Relaxed surfaces of CsHgSbSe3 (Cmc21)

Miller indices refer to the conventional cell with roughly a = 4.4 Å, b = 16.2 Å, c = 11.6 Å. A slab's termination, or an adsorbate's site, needn't be the most stable one. Unless it was free, the lattice is the bulk crystal's, which may come from another functional.

A (001) slab (4 Cs, 4 Hg, 4 Sb and 12 Se atoms), relaxed in r2SCAN with the first 6 atoms held:
24
Lattice="8.2302 0 0 -2.2339 8.2796 0 0 0 28.0255" pbc="T T F"
Se 5.257 3.639 13.522
Se 4.14 7.779 13.522
Sb -0.524 2.079 14.013
Sb -1.641 6.219 14.013
Se 1.866 0.503 14.573
Se 0.749 4.643 14.573
Sb 6.886 1.868 8.253
Se 4.951 3.461 8.848
Se 3.739 7.812 8.85
Se 0.093 2.241 10.425
Hg 6.197 4.001 11.066
Hg 5.085 7.927 11.064
Cs 3.613 1.018 11.34
Cs 2.475 5.061 11.31
Se -0.887 6.433 11.524
Se 6.897 1.853 16.495
Cs 2.389 7.262 16.733
Cs 3.519 3.21 16.765
Hg 0.872 0.35 17.026
Hg -0.219 4.264 17.029
Se 5.9 6.036 17.668
Se 2.264 0.474 19.214
Se 1.047 4.828 19.231
Sb -0.884 6.422 19.83

A (130) slab (8 Cs, 8 Hg, 8 Sb and 24 Se atoms), relaxed in r2SCAN with the first 22 atoms held:
48
Lattice="10.2229 0 0 0 11.6455 0 0 0 28.6072" pbc="T T F"
Cs 1.866 5.773 11.907
Se 5.505 6.129 12.094
Se 9.027 3.353 12.186
Se 9.019 8.125 12.18
Sb 6.149 8.615 12.615
Sb 6.204 2.793 12.66
Se 3.333 2.302 13.094
Se 3.326 9.175 13.088
Se 6.847 0.306 13.18
Cs 0.264 11.596 13.368
Hg 4.145 11.527 13.752
Hg 5.51 5.704 14.856
Cs 9.391 5.773 15.239
Se 2.808 6.129 15.427
Se 6.329 3.353 15.519
Se 6.322 8.125 15.513
Sb 3.451 8.615 15.948
Sb 3.506 2.793 15.992
Se 0.636 2.302 16.427
Se 0.628 9.175 16.421
Se 4.15 0.306 16.513
Cs 7.789 11.596 16.701
Hg 0.922 5.693 8.514
Cs 4.785 5.756 8.544
Se 8.332 6.186 8.724
Se 1.442 3.284 8.936
Se 1.43 8.11 8.889
Sb 9.136 2.694 9.57
Sb 8.975 8.598 9.56
Se 9.606 0.218 9.785
Se 6.047 9.15 9.825
Cs 3.064 11.505 9.827
Se 5.875 2.309 9.933
Hg 6.866 11.57 10.206
Hg 8.019 5.623 11.332
Hg 1.636 11.446 17.275
Hg 2.789 5.747 18.401
Se 3.78 8.132 18.675
Se 3.608 3.327 18.782
Cs 6.591 5.682 18.78
Se 0.049 6.041 18.823
Sb 0.68 2.776 19.047
Sb 0.519 8.517 19.037
Se 8.225 2.287 19.718
Se 8.213 9.107 19.672
Se 1.323 0.363 19.883
Hg 8.733 11.515 20.093
Cs 4.87 11.579 20.063

A (110) slab (6 Cs, 6 Hg, 6 Sb and 18 Se atoms), relaxed in r2SCAN with the first 12 atoms held:
36
Lattice="8.2302 0 0 0 11.6455 0 0 0 28.3422" pbc="T T F"
Hg 7.96 5.704 12.33
Se 0.749 3.353 12.605
Se 0.739 8.125 12.602
Cs 2.562 11.596 13.094
Se 5.722 6.129 13.946
Sb 6.589 2.793 14.18
Sb 6.52 8.615 14.162
Se 7.388 0.306 14.396
Cs 2.318 5.773 15.248
Se 4.14 2.302 15.74
Se 4.131 9.175 15.738
Hg 5.149 11.527 16.012
Hg 1.433 5.737 8.424
Se 1.774 8.201 8.523
Se 1.917 3.298 8.658
Cs 3.662 11.406 8.846
Se 7.057 6.158 9.764
Se 0.26 0.277 10.134
Sb 8.052 2.778 10.154
Sb 7.871 8.582 10.185
Cs 3.774 5.846 11.057
Se 5.172 9.266 11.543
Hg 6.244 11.591 11.735
Se 5.119 2.315 11.906
Se 7.99 8.137 16.437
Hg 6.866 5.769 16.607
Se 7.938 3.443 16.799
Cs 1.105 0.023 17.285
Sb 5.238 2.76 18.157
Se 4.62 6.1 18.209
Sb 5.058 8.601 18.188
Se 6.052 0.335 18.578
Cs 1.218 5.583 19.496
Se 2.962 9.12 19.684
Se 3.105 2.379 19.819
Hg 3.447 11.56 19.918

A (131) slab (16 Cs, 16 Hg, 16 Sb and 48 Se atoms), relaxed in r2SCAN with the first 42 atoms held:
96
Lattice="12.4098 0 0 -4.4446 19.9568 0 0 0 29.1968" pbc="T T F"
Se -1.298 6.463 12.739
Hg 0.909 7.795 12.748
Se -3.521 16.442 12.739
Hg -1.314 17.773 12.748
Cs 7.919 4.257 12.938
Se 7.512 7.895 12.856
Cs 5.696 14.235 12.938
Se 5.289 17.873 12.856
Sb 9.845 9.074 13.039
Sb 7.623 19.052 13.039
Cs 1.714 3.998 13.135
Cs -0.509 13.976 13.135
Hg 8.595 0.431 13.288
Se 10.866 1.769 13.322
Hg 6.373 10.409 13.288
Se 8.644 11.747 13.322
Se 2.788 0.508 13.414
Se 0.566 10.487 13.414
Se 3.18 7.469 14.046
Se 0.957 17.447 14.046
Sb 5.122 0.369 14.598
Sb 2.899 10.347 14.598
Se 4.907 3.213 15.207
Se 2.684 13.192 15.207
Se 9.63 8.897 15.943
Se 7.408 18.876 15.943
Hg 1.649 0.25 15.952
Hg -0.573 10.229 15.952
Se 8.252 0.35 16.06
Cs 6.437 6.691 16.143
Se 6.03 10.329 16.06
Cs 4.215 16.669 16.143
Sb 10.586 1.529 16.244
Sb 8.364 11.507 16.244
Cs 0.232 6.431 16.34
Cs -1.99 16.41 16.34
Hg 7.113 2.865 16.492
Se 9.385 4.203 16.526
Hg 4.891 12.843 16.492
Se 7.162 14.181 16.526
Se 1.307 2.942 16.618
Se -0.916 12.92 16.618
Se 3.388 17.863 8.798
Se 5.634 8.692 8.876
Sb 2.982 15.306 8.894
Hg 0.261 15.273 9.026
Se 8.945 5.41 9.577
Cs 7.574 11.724 9.622
Se 6.815 15.251 9.585
Cs 9.645 1.793 9.701
Se 0.098 4.04 9.691
Se -1.924 14.07 9.691
Cs 3.046 1.273 9.837
Hg 2.348 5.139 9.785
Hg 7.876 7.858 9.785
Cs 0.856 11.245 9.848
Hg 5.769 17.739 9.889
Sb -1.181 6.406 10.049
Sb -3.324 16.284 10.049
Se 2.044 7.934 10.14
Se 10.09 9.339 10.304
Se -0.157 17.884 10.263
Se 7.759 19.374 10.269
Se 4.752 5.135 10.496
Sb 4.508 7.769 11.053
Se 2.566 15.063 11.437
Sb 2.102 17.863 11.562
Se 6.355 0.837 12.062
Se 4.056 10.963 12.31
Se 3.92 0.062 17.295
Se 1.479 10.125 17.72
Sb 1.443 12.73 17.696
Sb 3.606 2.773 17.908
Se 3.418 5.432 18.295
Se 1.142 16.127 18.89
Se 10.479 1.362 19.019
Se 6.049 2.757 18.998
Se 8.121 11.338 19.073
Sb 9.227 4.228 19.202
Hg -2.12 12.687 19.224
Sb 6.92 14.143 19.188
Se 4.545 12.991 19.3
Hg 0.223 2.887 19.387
Hg 5.665 5.508 19.386
Cs 4.911 9.385 19.391
Hg 3.525 15.552 19.507
Se 5.824 16.619 19.539
Cs 2.93 19.486 19.541
Cs -1.701 8.861 19.645
Cs -3.702 18.967 19.609
Se -0.938 5.287 19.728
Se 7.9 6.563 19.723
Se -2.455 15.418 19.949
Se 2.556 2.171 20.202
Se 0.179 12.605 20.563
Sb -0.139 15.134 20.949
